Relaxed surfaces of Zr3SiO8 (I-42m)

Miller indices refer to the conventional cell with roughly a = 5.0 Å, c = 10.5 Å. A slab's termination, or an adsorbate's site, needn't be the most stable one. Unless it was free, the lattice is the bulk crystal's, which may come from another functional.

A (001) slab (16 O, 2 Si and 6 Zr atoms), relaxed in r2SCAN with the first 8 atoms held:
24
Lattice="4.9663 0 0 0 4.9663 0 0 0 24.6456" pbc="T T F"
Zr 2.483 0 10.991
Zr 0 2.483 10.991
O 4.026 0.94 11.918
O 0.94 4.026 11.918
O 1.485 1.485 12.728
O 3.481 3.481 12.728
Zr 0 0 13.605
Si 2.483 2.483 13.605
O 1.079 1.079 7.577
O 3.888 3.888 7.577
Si 0 0 8.252
Zr 2.483 2.483 8.421
O 3.943 1.023 9.137
O 1.023 3.943 9.137
O 1.56 1.56 10.111
O 3.406 3.406 10.111
O 3.488 1.478 14.457
O 1.478 3.488 14.457
O 0.954 0.954 15.328
O 4.012 4.012 15.328
Zr 2.483 0 16.209
Zr 0 2.483 16.209
O 3.616 1.35 17.166
O 1.35 3.616 17.166

A (100) slab (40 O, 5 Si and 15 Zr atoms), relaxed in r2SCAN:
60
Lattice="4.9663 0 0 0 10.4552 0 0 0 26.9289" pbc="T T F"
O 3.723 1.183 7.427
O 1.243 9.273 7.427
O 4.035 4.16 7.729
O 0.932 6.295 7.729
Zr 0 0 8.457
Zr 2.862 2.612 8.46
Zr 2.104 7.844 8.46
Si 0 5.228 8.557
O 0.997 1.749 9.133
O 3.97 8.706 9.133
O 1.061 4.382 9.537
O 3.906 6.073 9.537
O 3.53 0.881 10.005
O 1.436 9.574 10.005
O 3.464 3.441 10.165
O 1.503 7.015 10.165
Si 2.483 0 10.942
Zr 0.117 2.55 10.939
Zr 4.849 7.905 10.939
Zr 2.483 5.228 11.001
O 1.474 0.899 11.897
O 1.535 3.539 11.939
O 3.431 6.916 11.939
O 3.492 9.556 11.897
O 4.035 1.67 12.527
O 3.955 4.353 12.483
O 1.011 6.102 12.483
O 0.932 8.785 12.527
Zr 0 0 13.464
Zr 2.483 2.632 13.464
Si 0 5.228 13.464
Zr 2.483 7.823 13.464
O 0.932 1.67 14.402
O 1.011 4.353 14.446
O 3.955 6.102 14.446
O 4.035 8.785 14.402
O 3.492 0.899 15.032
O 3.431 3.539 14.989
O 1.535 6.916 14.989
O 1.474 9.556 15.032
Zr 2.483 5.228 15.928
Si 2.483 0 15.987
Zr 4.849 2.55 15.99
Zr 0.117 7.905 15.99
O 1.503 3.441 16.764
O 3.464 7.015 16.764
O 1.436 0.881 16.924
O 3.53 9.574 16.924
O 3.906 4.382 17.392
O 1.061 6.073 17.392
O 3.97 1.749 17.796
O 0.997 8.706 17.796
Si 0 5.228 18.371
Zr 0 0 18.471
Zr 2.104 2.612 18.469
Zr 2.862 7.844 18.469
O 0.932 4.16 19.2
O 4.035 6.295 19.2
O 1.243 1.183 19.501
O 3.723 9.273 19.501

A (103) slab (32 O, 4 Si and 12 Zr atoms), relaxed in r2SCAN with the first 18 atoms held:
48
Lattice="4.9663 0 0 -2.4832 9.1007 0 0 0 26.0612" pbc="T T F"
O 3.423 5.235 10.992
O -0.94 8.332 11.083
Zr 0 6.537 11.21
O 3.968 2.69 11.788
Zr 2.483 0.97 11.924
O 1.485 8.352 12.059
Zr 2.483 4.504 12.637
O 1.543 2.709 12.764
O 0.94 5.807 12.856
O -1.485 6.718 13.205
Si 2.483 8.038 13.35
O 0.998 0.258 13.495
O 3.423 1.169 13.844
O -0.94 4.267 13.936
Zr 0 2.472 14.063
O 1.485 7.725 14.641
Zr 0 6.006 14.776
O 1.485 4.286 14.912
O 1.394 5.839 7.523
O 1.854 3.269 7.937
O 0.871 8.54 7.921
O 0.855 0.423 8.118
Si 0.568 6.997 8.247
Zr 2.447 1.497 8.442
O -0.915 6.579 8.805
Zr 2.514 4.854 8.961
O 3.978 3.255 9.199
Zr 2.53 8.732 9.685
O 1.451 6.881 9.753
O 3.467 0.831 10.085
O 1.056 1.735 10.324
Si -0.013 3.022 10.479
O 1.015 4.341 10.565
Zr 2.519 0.357 15.476
O 0.926 1.651 15.663
O -0.978 7.669 15.7
O 3.428 2.538 16.011
Si 2.436 3.849 16.194
O 3.584 5.054 16.384
O 0.993 6.245 16.876
O 3.733 0.112 17.025
Zr 2.628 7.597 17.219
O 1.401 3.603 17.423
Zr -0.007 1.816 17.533
O 1.039 0.22 17.995
Zr -0.215 5.088 18.104
O -0.745 3.281 18.718
O -1.5 6.483 18.661

A (112) slab (32 O, 4 Si and 12 Zr atoms), relaxed in r2SCAN with the first 20 atoms held:
48
Lattice="6.2976 0 0 0 7.0235 0 0 0 25.94" pbc="T T F"
O 4.523 0 11.192
Zr 2.381 0 11.356
Zr 5.53 1.756 11.356
Si 2.381 3.512 11.356
Zr 5.53 5.268 11.356
O 3.109 2.1 11.845
O 3.109 4.923 11.845
O 0.866 3.512 12.038
O 0.482 0 12.61
O 5.32 2.182 13.33
O 5.32 4.842 13.33
O 3.04 0 13.4
O 2.564 3.512 14.107
Si 0.423 0 14.271
Zr 3.572 1.756 14.271
Zr 0.423 3.512 14.271
Zr 3.572 5.268 14.271
O 1.151 1.411 14.76
O 1.151 5.612 14.76
O 5.205 0 14.953
O 2.991 2.166 7.546
O 2.991 4.857 7.546
O 0.768 0 7.596
O 0.119 3.512 7.91
Zr 1.257 1.757 8.368
Zr 4.192 3.512 8.396
Zr 1.257 5.267 8.368
O 5.092 1.412 9.05
O 5.092 5.611 9.05
Si 4.407 0 9.211
O 2.82 0 9.275
O 2.377 3.512 9.713
O 0.976 1.333 10.424
O 0.976 5.69 10.424
O 5.003 3.512 10.483
O 4.809 3.512 15.534
O 3.326 1.329 16.195
O 3.326 5.695 16.195
O 1.088 3.512 16.34
Zr 4.678 0 17.23
Zr 1.676 1.74 17.18
Si 4.724 3.512 17.229
Zr 1.676 5.284 17.18
O 0.617 0 17.251
O 5.484 2.094 17.673
O 5.484 4.93 17.673
O 3.142 3.512 17.816
O 3.012 0 18.319

A (110) slab (48 O, 6 Si and 18 Zr atoms), relaxed in r2SCAN:
72
Lattice="7.0235 0 0 0 10.4552 0 0 0 25.5352" pbc="T T F"
O 1.378 6.728 7.64
O 5.645 6.728 7.64
O 2.144 3.995 7.672
O 4.88 3.995 7.672
Zr 0 5.418 7.932
Si 3.512 4.536 8.379
O 3.512 8.611 8.64
O 0 1.087 8.691
Zr 1.631 2.352 9.01
Zr 5.392 2.352 9.01
O 0 3.598 9.033
O 3.512 5.959 9.161
O 3.512 1.082 9.308
Zr 1.829 7.81 9.256
Zr 5.195 7.81 9.256
O 0 8.855 9.318
O 3.512 3.568 9.745
O 0 6.164 9.874
Si 3.512 0.138 10.7
O 2.093 9.74 10.678
O 4.931 9.74 10.678
Zr 0 10.442 10.745
O 1.32 1.798 10.851
O 5.703 1.798 10.851
O 2.196 7.015 11.137
O 4.827 7.015 11.137
Si 0 5.327 11.304
Zr 3.512 5.327 11.298
O 1.413 4.485 11.361
O 5.61 4.485 11.361
O 0 8.793 12.107
O 3.512 0.958 12.175
O 3.512 3.61 12.512
Zr 1.708 2.684 12.651
Zr 5.315 2.684 12.651
O 0 6.243 12.672
O 0 1.015 12.864
Zr 1.708 7.911 12.884
Zr 5.315 7.911 12.884
O 3.512 8.838 13.023
O 0 3.566 13.428
O 3.512 6.185 13.361
Si 0 0.099 14.231
Zr 3.512 0.099 14.237
O 1.413 9.713 14.174
O 5.61 9.713 14.174
O 2.196 1.788 14.398
O 4.827 1.788 14.398
O 1.32 7.025 14.684
O 5.703 7.025 14.684
Zr 0 5.214 14.79
Si 3.512 5.366 14.835
O 2.093 4.512 14.857
O 4.931 4.512 14.857
O 0 0.936 15.661
O 3.512 8.796 15.79
O 0 3.628 16.217
O 3.512 6.31 16.227
Zr 1.829 2.583 16.279
Zr 5.195 2.583 16.279
O 3.512 0.732 16.374
Zr 1.631 7.58 16.525
Zr 5.392 7.58 16.525
O 0 8.825 16.502
O 0 6.315 16.844
O 3.512 3.383 16.895
Si 3.512 9.764 17.156
Zr 0 0.191 17.603
O 1.378 1.501 17.895
O 5.645 1.501 17.895
O 2.144 9.223 17.863
O 4.88 9.223 17.863
